Relaxed crystal structures

IrC2O2Cl3 (C2/m), relaxed in r2SCAN+D4:
{"group": "C2/m", "cell": {"a": 5.802, "b": 18.738, "c": 8.153, "beta": 135.32}, "sites": [["Ir", "4g", 0, 0.0974, 0], ["Cl", "4i", 0.004, 0, 0.1962], ["Cl", "8j", 0.5799, 0.0971, 0.2899], ["C", "8j", -0.002, 0.1678, 0.1608], ["O", "8j", -0.0089, 0.2127, 0.2503]]}

CuCO2F (I-42m), relaxed in r2SCAN+D4:
{"group": "I-42m", "cell": {"a": 8.317, "c": 7.968}, "sites": [["Cu", "8f", 0.2234, 0, 0], ["C", "8i", 0.1491, 0.1491, 0.29], ["O", "16j", 0.044, 0.2368, 0.2277], ["F", "8i", 0.1716, 0.1716, 0.4555]]}

CuF (P3121), relaxed in r2SCAN+D4:
{"group": "P3_121", "cell": {"a": 2.816, "c": 10.346}, "sites": [["Cu", "3a", 0.8959, 0, "1/3"], ["F", "3b", 0.2688, 0, "5/6"]]}

ZnC2O4Cl2 (P-1), relaxed in r2SCAN+D4:
{"group": "P-1", "cell": {"a": 6.489, "b": 10.836, "c": 11.735, "alpha": 112.4, "beta": 67.72, "gamma": 52.5}, "sites": [["Zn", "2i", -0.0672, 0.121, 0.1647], ["Cl", "2i", -0.0254, 0.1351, 0.34], ["Cl", "2i", 0.5946, 0.6885, 0.7785], ["O", "2i", 0.0236, 0.2676, 0.1132], ["C", "2i", -0.1037, 0.4337, 0.156], ["O", "2i", -0.2192, 0.5932, 0.1945], ["O", "2i", -0.0017, 0.7911, 0.1525], ["C", "2i", -0.0221, 0.8091, 0.2619], ["O", "2i", -0.0383, 0.8234, 0.3689]]}

PtC2O2Cl2 (P-1), relaxed in r2SCAN+D4:
{"group": "P-1", "cell": {"a": 6.744, "b": 6.495, "c": 6.897, "alpha": 79.19, "beta": 76.79, "gamma": 79.2}, "sites": [["Pt", "2i", 0.2452, 0.04, -0.0072], ["Cl", "2i", 0.2202, 0.8372, 0.3083], ["Cl", "2i", 0.3546, 0.7387, 0.8407], ["C", "2i", 0.1495, 0.2727, 0.1327], ["C", "2i", 0.2722, 0.2001, 0.7328], ["O", "2i", 0.0859, 0.4076, 0.2224], ["O", "2i", 0.289, 0.2962, 0.5772]]}

PtCOI2 (P-1), relaxed in r2SCAN+D4:
{"group": "P-1", "cell": {"a": 4.579, "b": 7.36, "c": 10.865, "alpha": 79.43, "beta": 78.73, "gamma": 57.02}, "sites": [["Pt", "2i", 0.8769, 0.0433, 0.1793], ["I", "2i", 0.9933, 0.2486, 0.9658], ["I", "2i", 0.7806, 0.3438, 0.3076], ["C", "2i", 0.7877, 0.9003, 0.3253], ["O", "2i", 0.7306, 0.8108, 0.4143]]}

PtCOCl2 (P-4), relaxed in r2SCAN+D4:
{"group": "P-4", "cell": {"a": 6.565, "c": 10.413}, "sites": [["Pt", "4h", 0.2438, 0.9988, 0.1544], ["Cl", "4h", 0.1979, 0.2965, 0.0327], ["Cl", "4h", 0.2956, 0.7096, 0.2735], ["C", "4h", 0.2223, 0.1447, 0.3052], ["O", "4h", 0.2064, 0.2279, 0.3999]]}

PtCOCl2 (I-4m2), relaxed in r2SCAN+D4:
{"group": "I-4m2", "cell": {"a": 10.549, "c": 8.477}, "sites": [["Pt", "8i", 0.2257, 0, 0.0006], ["C", "8i", 0.2586, 0, 0.2153], ["O", "8i", 0.2862, 0, 0.3449], ["Cl", "8g", 0.2202, 0.2202, 0], ["Cl", "8i", 0.1916, 0, 0.7338]]}

PtCOCl2 (P21/c), relaxed in r2SCAN+D4:
{"group": "P2_1/c", "cell": {"a": 4.689, "b": 16.341, "c": 6.151, "beta": 88.25}, "sites": [["Pt", "4e", 0.0553, 0.0884, 0.1523], ["Cl", "4e", 0.2158, 0.9509, 0.1444], ["Cl", "4e", 0.3481, 0.1149, 0.4328], ["C", "4e", 0.9177, 0.1925, 0.1653], ["O", "4e", 0.8318, 0.2575, 0.1773]]}

PtCOCl2 (P-1), relaxed in r2SCAN+rVV10:
{"group": "P-1", "cell": {"a": 3.959, "b": 6.393, "c": 10.161, "alpha": 78.07, "beta": 80.9, "gamma": 56.48}, "sites": [["Pt", "2i", 0.8931, 0.0332, 0.171], ["Cl", "2i", 0.989, 0.2554, 0.9664], ["Cl", "2i", 0.7972, 0.3337, 0.2869], ["C", "2i", 0.8104, 0.8626, 0.3281], ["O", "2i", 0.7516, 0.7633, 0.4268]]}
